Relaxed structures: Bi(0001) on YF3(111) (β-YF3 structure)

The metal film is strained to fit the substrate, and the learned potential PET-MAD placed it. DFT then relaxed the substrate's upper half and the film's two nearest planes, with the rest of the film rigid.

The substrate's slab alone (72 F and 24 Y atoms), relaxed in r2SCAN+rVV10:
96
Lattice="7.7072 0 0 -2.8039 15.4464 0 0 0 32.9426" pbc="T T F"
F -0.987 6.795 5.5
F 1.465 14.518 5.5
F 1.054 1.328 5.818
F 3.506 9.052 5.818
F 6.737 3.662 6.091
F 4.523 5.338 6.112
F 1.482 11.386 6.091
F -0.733 13.062 6.112
Y 4.762 7.451 6.529
Y -0.494 15.174 6.529
F 4.141 1.261 6.56
F -1.115 8.984 6.56
F 2.615 3.462 6.693
F 5.067 11.185 6.693
Y 0.454 7.324 7.004
Y 2.905 15.047 7.004
Y 4.776 3.373 7.166
Y -0.479 11.096 7.166
F 6.476 1.601 7.388
F 2.681 6.955 7.369
F 1.22 9.325 7.388
F -2.574 14.678 7.369
Y 0.62 2.959 7.475
Y 3.072 10.682 7.475
F 0.86 5.274 7.773
F 3.312 12.997 7.773
F 6.22 6.739 8.098
F 0.965 14.463 8.098
F 2.011 1.221 8.188
F 4.463 8.944 8.188
F 6.459 3.982 8.595
F 1.204 11.705 8.595
F 4.11 4.926 8.676
F -1.146 12.649 8.676
F 4.42 2.166 9.217
F 0.817 7.484 9.17
F -0.836 9.89 9.217
F 3.269 15.207 9.17
F 1.962 3.548 9.325
F 4.414 11.271 9.325
Y 2.243 5.787 9.659
Y 4.695 13.51 9.659
F 0.08 1.859 9.786
F 2.531 9.582 9.786
F 4.093 7.111 9.885
F -1.162 14.835 9.885
Y 5.788 5.578 10.059
Y 0.533 13.301 10.059
Y 2.265 1.579 10.375
Y 4.717 9.302 10.375
F 3.97 0.038 10.596
F 0.277 5.317 10.629
F -1.285 7.761 10.596
F 2.729 13.04 10.629
Y 5.826 1.395 10.816
Y 0.571 9.118 10.816
F 6.123 3.598 11.156
F 0.867 11.321 11.156
F 3.645 4.946 11.255
F 1.982 7.387 11.299
F -1.61 12.669 11.255
F 4.434 15.11 11.299
F 3.944 2.236 11.784
F -1.312 9.959 11.784
F 1.581 3.168 11.873
F 4.033 10.891 11.873
F 6.063 5.908 12.283
F 0.807 13.631 12.283
F 1.837 0.418 12.361
F 4.289 8.141 12.361
F 7.194 1.879 12.712
F 1.938 9.603 12.712
Y -0.274 4.183 13.036
Y 2.178 11.906 13.036
F 5.379 0.195 13.118
F 1.572 5.537 13.074
F 0.124 7.918 13.118
F 4.024 13.261 13.074
Y 3.271 3.765 13.304
Y -1.984 11.488 13.304
Y 2.351 7.541 13.453
Y 4.802 15.264 13.453
F 5.433 3.677 13.788
F 0.177 11.401 13.788
F 3.916 5.882 13.887
Y 5.746 7.421 13.923
F -1.339 13.605 13.887
Y 0.49 15.145 13.923
F 3.53 1.807 14.356
F 1.322 3.485 14.4
F -1.725 9.53 14.356
F 3.774 11.208 14.4
F -0.717 5.815 14.663
F 1.735 13.538 14.663
F 1.338 0.343 14.961
F 3.79 8.066 14.961

The strained film alone (42 Bi atoms), relaxed in r2SCAN+rVV10:
42
Lattice="7.7072 0 0 -2.8039 15.4464 0 0 0 32.9426" pbc="T T F"
Bi 3.714 0.29 16.823
Bi 0.011 2.497 16.823
Bi 4.014 4.703 16.823
Bi 0.31 6.91 16.823
Bi 4.314 9.117 16.823
Bi 0.61 11.323 16.823
Bi 4.614 13.53 16.823
Bi 1.152 0.238 18.473
Bi 5.156 2.445 18.473
Bi 1.452 4.652 18.473
Bi 5.456 6.858 18.473
Bi 1.752 9.065 18.473
Bi -1.951 11.271 18.473
Bi 2.052 13.478 18.473
Bi 6.28 0.042 21.062
Bi 2.577 2.249 21.062
Bi 6.58 4.456 21.062
Bi 2.877 6.662 21.062
Bi -0.827 8.869 21.062
Bi 3.176 11.075 21.062
Bi -0.527 13.282 21.062
Bi 3.711 0.042 22.675
Bi 0.008 2.249 22.675
Bi 4.011 4.456 22.675
Bi 0.307 6.662 22.675
Bi 4.311 8.869 22.675
Bi 0.607 11.075 22.675
Bi 4.611 13.282 22.675
Bi 1.142 0.042 25.073
Bi 5.146 2.249 25.073
Bi 1.442 4.456 25.073
Bi 5.446 6.662 25.073
Bi 1.742 8.869 25.073
Bi -1.962 11.075 25.073
Bi 2.042 13.282 25.073
Bi 6.28 0.042 26.686
Bi 2.577 2.249 26.686
Bi 6.58 4.456 26.686
Bi 2.877 6.662 26.686
Bi -0.827 8.869 26.686
Bi 3.176 11.075 26.686
Bi -0.527 13.282 26.686
